Relaxed structures: Al0.0625Ga0.9375As/In0.75Al0.25P on GaAs(110)

Each layer is strained to the substrate's lattice, and an alloy is one quasirandom cell.

A superlattice of the two layers (Al10As32Ga30In24P32), relaxed in r2SCAN:
128
Lattice="7.9917 0 0 0 11.302 0 0 0 32.5736" pbc="T T T"
Ga 3.976 0.02 0.913
Ga 0.018 5.742 0.93
As 1.995 9.871 0.901
Al 0.023 0.029 0.963
As 5.99 4.364 1.029
Ga 3.981 5.742 0.962
As 5.998 9.963 1.033
As 2.004 4.333 1.06
As 3.989 1.465 2.915
As 0 7.139 2.949
As 0.007 1.466 2.953
Ga 1.997 2.883 3.009
Ga 5.995 2.884 2.974
As 3.995 7.147 2.964
Ga 5.993 8.549 3.007
Ga 1.997 8.55 2.961
Ga 3.996 0.072 4.942
Ga 7.99 5.711 4.946
Ga 7.991 0.076 4.965
As 2 4.303 4.99
As 5.991 4.293 4.974
Ga 3.997 5.713 4.952
As 1.996 9.964 4.96
As 5.994 9.964 4.993
As 7.99 7.128 6.949
As 0.001 1.482 6.966
As 3.995 1.478 6.953
Ga 1.999 2.894 6.983
Ga 5.992 2.892 6.977
As 3.996 7.128 6.952
Ga 1.999 8.542 6.959
Ga 5.992 8.542 6.98
Al 0 0.066 8.956
Ga 3.995 0.062 8.955
As 1.998 4.309 8.978
As 5.992 4.308 8.974
Ga 0 5.72 8.955
Ga 3.995 5.721 8.955
As 1.995 9.952 8.967
As 5.996 9.956 8.977
As 0 1.485 10.945
As 3.995 1.48 10.955
Ga 1.999 2.896 10.977
Ga 5.992 2.897 10.978
As 3.996 7.131 10.953
As 7.991 7.131 10.956
Ga 1.999 8.542 10.976
Ga 5.991 8.542 10.976
Ga 0 0.068 12.932
Ga 3.995 5.72 12.946
Ga 3.995 0.064 12.951
As 1.999 4.312 12.975
As 5.992 4.311 12.982
Ga 0 5.72 12.954
As 1.995 9.96 12.982
As 5.995 9.962 12.972
As 0 1.488 14.903
As 3.994 1.483 14.935
As 7.99 7.145 14.935
As 3.995 7.157 14.916
Ga 1.997 2.877 14.959
Ga 5.992 2.877 14.971
Ga 1.995 8.544 14.99
Ga 5.994 8.542 14.966
P 2.002 4.107 16.948
P 5.987 4.095 16.974
In 3.997 5.613 17.021
P 1.999 9.75 17.012
P 5.99 9.753 16.971
In 7.99 11.268 17.024
In 7.988 5.611 17.061
In 3.995 11.275 17.08
P 0.003 1.341 19.137
In 2.018 2.817 19.127
In 5.975 8.401 19.116
In 5.967 2.813 19.169
P -0.001 6.911 19.241
P 3.995 6.87 19.214
In 2.016 8.405 19.175
P 3.984 1.255 19.279
P 1.997 4.334 21.164
P 5.994 4.367 21.198
Al 0.015 5.635 21.218
Al 3.98 5.627 21.211
P 5.895 9.884 21.156
In 0.024 11.224 21.209
Al 3.978 11.221 21.229
P 2.101 9.795 21.306
P 3.998 1.26 23.165
In 2.021 2.809 23.188
In 5.971 2.814 23.202
P 0.099 7.002 23.158
P 3.897 6.973 23.162
Al 2.015 8.387 23.218
In 5.979 8.399 23.192
P 7.991 1.35 23.263
P 2.002 9.655 25.232
P 2.01 4.126 25.327
P 5.985 4.153 25.328
In 0.016 5.636 25.327
In 3.983 5.642 25.328
P 5.993 9.741 25.328
In 0.024 11.217 25.332
In 3.975 11.226 25.334
P 0.01 1.317 27.44
P 3.982 1.233 27.536
In 2.018 2.804 27.461
In 5.971 2.8 27.464
P 0.003 6.912 27.534
P 3.994 6.883 27.533
In 2.014 8.409 27.451
In 5.979 8.401 27.459
P 1.998 4.327 29.481
P 5.995 4.353 29.488
Al 0.016 5.629 29.515
Al 3.982 5.62 29.523
P 5.897 9.888 29.483
In 0.024 11.23 29.536
Al 3.978 11.224 29.514
P 2.101 9.795 29.576
P 3.996 1.255 31.471
In 2.025 2.822 31.514
In 5.968 2.823 31.503
P 0.097 6.987 31.476
P 3.901 6.952 31.502
Al 2.018 8.387 31.484
In 5.978 8.401 31.513
P 0 1.35 31.612
